Relaxed structures: CdZn4STe4

In CdZn4STe4, a fraction x of the Zn atoms was replaced by Mg. Every composition used one cell of 10 atoms with 4 of these sites, and the atoms and the lattice relaxed.

CdZn4STe4 (Imm2), relaxed in HSE06 (our DFT code):
{"group": "Imm2", "cell": {"a": 4.315, "b": 21.415, "c": 6.097}, "sites": [["Cd", "2a", 0, 0, 0], ["S", "2b", 0, 0.5, 0.2644], ["Te", "4d", 0, 0.1006, 0.2996], ["Te", "4d", 0, 0.3043, 0.2999], ["Zn", "4d", 0, 0.2028, 0.0523], ["Zn", "4d", 0, 0.4079, 0.0514]]}

CdZn4STe4 (Imm2), relaxed in PBEsol (our DFT code):
{"group": "Imm2", "cell": {"a": 4.264, "b": 21.145, "c": 6.016}, "sites": [["Cd", "2a", 0, 0, 0.0007], ["S", "2b", 0, 0.5, 0.7364], ["Te", "4d", 0, 0.1009, 0.7001], ["Te", "4d", 0, 0.3045, 0.6998], ["Zn", "4d", 0, 0.2031, 0.9475], ["Zn", "4d", 0, 0.4079, 0.9486]]}

CdZn4STe4 (Imm2), relaxed in r2SCAN (our DFT code):
{"group": "Imm2", "cell": {"a": 4.299, "b": 21.307, "c": 6.07}, "sites": [["Cd", "2a", 0, 0, 0.9988], ["S", "2b", 0, 0.5, 0.2619], ["Te", "4d", 0, 0.1009, 0.3003], ["Te", "4d", 0, 0.3043, 0.3007], ["Zn", "4d", 0, 0.2029, 0.0527], ["Zn", "4d", 0, 0.4077, 0.0514]]}

CdZn4STe4 (Imm2), relaxed in SG4 (VASP):
{"group": "Imm2", "cell": {"a": 4.264, "b": 21.136, "c": 6.014}, "sites": [["Cd", "2a", 0, 0, 0.0008], ["S", "2b", 0, 0.5, 0.7367], ["Te", "4d", 0, 0.1011, 0.6999], ["Te", "4d", 0, 0.3046, 0.6997], ["Zn", "4d", 0, 0.2032, 0.9476], ["Zn", "4d", 0, 0.408, 0.9486]]}

CdZn4STe4 (Imm2), relaxed in r2SCAN+rVV10 (our DFT code):
{"group": "Imm2", "cell": {"a": 4.277, "b": 21.196, "c": 6.038}, "sites": [["Cd", "2a", 0, 0, 0.9983], ["S", "2b", 0, 0.5, 0.2622], ["Te", "4d", 0, 0.1009, 0.3002], ["Te", "4d", 0, 0.3045, 0.3008], ["Zn", "4d", 0, 0.2031, 0.0529], ["Zn", "4d", 0, 0.4077, 0.0512]]}

CdZn4STe4 (Imm2), relaxed in HSE12 (our DFT code):
{"group": "Imm2", "cell": {"a": 4.308, "b": 21.384, "c": 6.089}, "sites": [["Cd", "2a", 0, 0, 0.9998], ["S", "2b", 0, 0.5, 0.2645], ["Te", "4d", 0, 0.1005, 0.2995], ["Te", "4d", 0, 0.3043, 0.2999], ["Zn", "4d", 0, 0.2027, 0.0524], ["Zn", "4d", 0, 0.4079, 0.0515]]}

CdMgZn3STe4 (Cm), relaxed in PBEsol (our DFT code):
{"group": "Cm", "cell": {"a": 22.255, "b": 4.302, "c": 6.097, "beta": 105.64}, "sites": [["Cd", "2a", 0.4977, 0.5, 0.9974], ["Mg", "2a", 0.2038, 0, 0.2571], ["S", "2a", 0.4998, 0, 0.768], ["Te", "2a", 0.0956, 0, 0.3986], ["Te", "2a", 0.1947, 0.5, 0.9695], ["Te", "2a", 0.3101, 0, 0.6192], ["Te", "2a", 0.3994, 0.5, 0.2057], ["Zn", "2a", 0.0889, 0.5, 0.6376], ["Zn", "2a", 0.2999, 0.5, 0.8546], ["Zn", "2a", 0.4102, 0, 0.4632]]}

CdMgZn3STe4 (Cm), relaxed in r2SCAN (our DFT code):
{"group": "Cm", "cell": {"a": 22.408, "b": 4.338, "c": 6.147, "beta": 105.72}, "sites": [["Cd", "2a", 0.4979, 0.5, 0.9973], ["Mg", "2a", 0.2033, 0, 0.2559], ["S", "2a", 0.4998, 0, 0.7662], ["Te", "2a", 0.0961, 0, 0.3995], ["Te", "2a", 0.1951, 0.5, 0.9727], ["Te", "2a", 0.3093, 0, 0.6176], ["Te", "2a", 0.3994, 0.5, 0.2059], ["Zn", "2a", 0.0894, 0.5, 0.6384], ["Zn", "2a", 0.2999, 0.5, 0.8543], ["Zn", "2a", 0.4097, 0, 0.463]]}

CdMg2Zn2STe4 (Cm), relaxed in PBEsol (our DFT code):
{"group": "Cm", "cell": {"a": 22.501, "b": 4.343, "c": 6.178, "beta": 105.39}, "sites": [["Cd", "2a", 0.4992, 0.5, 0.9951], ["Mg", "2a", 0.0879, 0.5, 0.5338], ["Mg", "2a", 0.2989, 0.5, 0.7463], ["S", "2a", 0.4952, 0, 0.2173], ["Te", "2a", 0.102, 0, 0.8203], ["Te", "2a", 0.1952, 0.5, 0.3863], ["Te", "2a", 0.3053, 0, 0.0264], ["Te", "2a", 0.4045, 0.5, 0.594], ["Zn", "2a", 0.2032, 0, 0.1542], ["Zn", "2a", 0.4085, 0, 0.3555]]}

CdMg2Zn2STe4 (Cm), relaxed in r2SCAN (our DFT code):
{"group": "Cm", "cell": {"a": 22.647, "b": 4.38, "c": 6.218, "beta": 105.48}, "sites": [["Cd", "2a", 0.4991, 0.5, 0.9958], ["Mg", "2a", 0.0888, 0.5, 0.5348], ["Mg", "2a", 0.299, 0.5, 0.7467], ["S", "2a", 0.4959, 0, 0.2215], ["Te", "2a", 0.1017, 0, 0.8177], ["Te", "2a", 0.1956, 0.5, 0.3869], ["Te", "2a", 0.305, 0, 0.0234], ["Te", "2a", 0.4039, 0.5, 0.5938], ["Zn", "2a", 0.2029, 0, 0.1533], ["Zn", "2a", 0.4083, 0, 0.3551]]}

CdMg2Zn2STe4 (Cm), relaxed in SG4 (VASP):
{"group": "Cm", "cell": {"a": 22.479, "b": 4.34, "c": 6.176, "beta": 105.39}, "sites": [["Cd", "2a", 0.4993, 0.5, 0.9954], ["Mg", "2a", 0.0877, 0.5, 0.5336], ["Mg", "2a", 0.2986, 0.5, 0.7457], ["S", "2a", 0.4953, 0, 0.2179], ["Te", "2a", 0.1022, 0, 0.8199], ["Te", "2a", 0.195, 0.5, 0.386], ["Te", "2a", 0.3055, 0, 0.0262], ["Te", "2a", 0.4043, 0.5, 0.5939], ["Zn", "2a", 0.2034, 0, 0.1545], ["Zn", "2a", 0.4086, 0, 0.3559]]}

CdMg2Zn2STe4 (Cm), relaxed in r2SCAN+rVV10 (our DFT code):
{"group": "Cm", "cell": {"a": 22.536, "b": 4.358, "c": 6.19, "beta": 105.44}, "sites": [["Cd", "2a", 0.4991, 0.5, 0.9963], ["Mg", "2a", 0.0886, 0.5, 0.5346], ["Mg", "2a", 0.2988, 0.5, 0.7461], ["S", "2a", 0.4958, 0, 0.2208], ["Te", "2a", 0.1018, 0, 0.8181], ["Te", "2a", 0.1954, 0.5, 0.3866], ["Te", "2a", 0.3052, 0, 0.0238], ["Te", "2a", 0.404, 0.5, 0.5941], ["Zn", "2a", 0.2031, 0, 0.1533], ["Zn", "2a", 0.4083, 0, 0.3555]]}

CdMg2Zn2STe4 (Cm), relaxed in HSE12 (our DFT code):
{"group": "Cm", "cell": {"a": 22.68, "b": 4.381, "c": 6.22, "beta": 105.5}, "sites": [["Cd", "2a", 0.4992, 0.5, 0.9956], ["Mg", "2a", 0.0889, 0.5, 0.5347], ["Mg", "2a", 0.2989, 0.5, 0.7467], ["S", "2a", 0.4963, 0, 0.221], ["Te", "2a", 0.1012, 0, 0.8167], ["Te", "2a", 0.1956, 0.5, 0.3881], ["Te", "2a", 0.3049, 0, 0.0224], ["Te", "2a", 0.4038, 0.5, 0.5955], ["Zn", "2a", 0.2027, 0, 0.1529], ["Zn", "2a", 0.4085, 0, 0.3555]]}

CdMg3ZnSTe4 (Cm), relaxed in PBEsol (our DFT code):
{"group": "Cm", "cell": {"a": 22.892, "b": 4.393, "c": 6.221, "beta": 105.51}, "sites": [["Cd", "2a", 0.4976, 0.5, 0.0018], ["Mg", "2a", 0.0906, 0.5, 0.6461], ["Mg", "2a", 0.2038, 0, 0.2553], ["Mg", "2a", 0.4091, 0, 0.466], ["S", "2a", 0.4997, 0, 0.7823], ["Te", "2a", 0.0963, 0, 0.3819], ["Te", "2a", 0.2, 0.5, 0.983], ["Te", "2a", 0.3048, 0, 0.6193], ["Te", "2a", 0.3985, 0.5, 0.1851], ["Zn", "2a", 0.2994, 0.5, 0.8501]]}

CdMg3ZnSTe4 (Cm), relaxed in r2SCAN (our DFT code):
{"group": "Cm", "cell": {"a": 23.003, "b": 4.429, "c": 6.256, "beta": 105.58}, "sites": [["Cd", "2a", 0.4979, 0.5, 0.0015], ["Mg", "2a", 0.0909, 0.5, 0.6456], ["Mg", "2a", 0.2035, 0, 0.2545], ["Mg", "2a", 0.4087, 0, 0.4656], ["S", "2a", 0.4998, 0, 0.7783], ["Te", "2a", 0.0968, 0, 0.3842], ["Te", "2a", 0.1998, 0.5, 0.985], ["Te", "2a", 0.3045, 0, 0.6182], ["Te", "2a", 0.3987, 0.5, 0.1874], ["Zn", "2a", 0.2994, 0.5, 0.8506]]}

CdMg4STe4 (Imm2), relaxed in HSE06 (our DFT code):
{"group": "Imm2", "cell": {"a": 4.481, "b": 22.457, "c": 6.296}, "sites": [["Cd", "2a", 0, 0, 0.9948], ["Mg", "4d", 0, 0.2008, 0.9492], ["Mg", "4d", 0, 0.411, 0.944], ["S", "2b", 0, 0.5, 0.7168], ["Te", "4d", 0, 0.0968, 0.7068], ["Te", "4d", 0, 0.3047, 0.7088]]}

CdMg4STe4 (Imm2), relaxed in PBEsol (our DFT code):
{"group": "Imm2", "cell": {"a": 4.454, "b": 22.407, "c": 6.247}, "sites": [["Cd", "2a", 0, 0, 0.995], ["Mg", "4d", 0, 0.2008, 0.9487], ["Mg", "4d", 0, 0.4117, 0.9435], ["S", "2b", 0, 0.5, 0.7122], ["Te", "4d", 0, 0.0963, 0.7082], ["Te", "4d", 0, 0.3051, 0.7105]]}

CdMg4STe4 (Imm2), relaxed in r2SCAN (our DFT code):
{"group": "Imm2", "cell": {"a": 4.487, "b": 22.464, "c": 6.288}, "sites": [["Cd", "2a", 0, 0, 0.0047], ["Mg", "4d", 0, 0.2007, 0.0507], ["Mg", "4d", 0, 0.4111, 0.0561], ["S", "2b", 0, 0.5, 0.2834], ["Te", "4d", 0, 0.0968, 0.2934], ["Te", "4d", 0, 0.3047, 0.2912]]}

CdMg4STe4 (Imm2), relaxed in SG4 (VASP):
{"group": "Imm2", "cell": {"a": 4.45, "b": 22.377, "c": 6.241}, "sites": [["Cd", "2a", 0, 0, 0.9959], ["Mg", "4d", 0, 0.201, 0.9482], ["Mg", "4d", 0, 0.4118, 0.9437], ["S", "2b", 0, 0.5, 0.7131], ["Te", "4d", 0, 0.0965, 0.7079], ["Te", "4d", 0, 0.3054, 0.7102]]}

CdMg4STe4 (Imm2), relaxed in r2SCAN+rVV10 (our DFT code):
{"group": "Imm2", "cell": {"a": 4.467, "b": 22.384, "c": 6.258}, "sites": [["Cd", "2a", 0, 0, 0.9961], ["Mg", "4d", 0, 0.2008, 0.9487], ["Mg", "4d", 0, 0.4112, 0.944], ["S", "2b", 0, 0.5, 0.7159], ["Te", "4d", 0, 0.0966, 0.7069], ["Te", "4d", 0, 0.3049, 0.709]]}

CdMg4STe4 (Imm2), relaxed in HSE12 (our DFT code):
{"group": "Imm2", "cell": {"a": 4.474, "b": 22.431, "c": 6.288}, "sites": [["Cd", "2a", 0, 0, 0.9951], ["Mg", "4d", 0, 0.2008, 0.949], ["Mg", "4d", 0, 0.4111, 0.944], ["S", "2b", 0, 0.5, 0.7167], ["Te", "4d", 0, 0.0968, 0.7069], ["Te", "4d", 0, 0.3048, 0.7087]]}
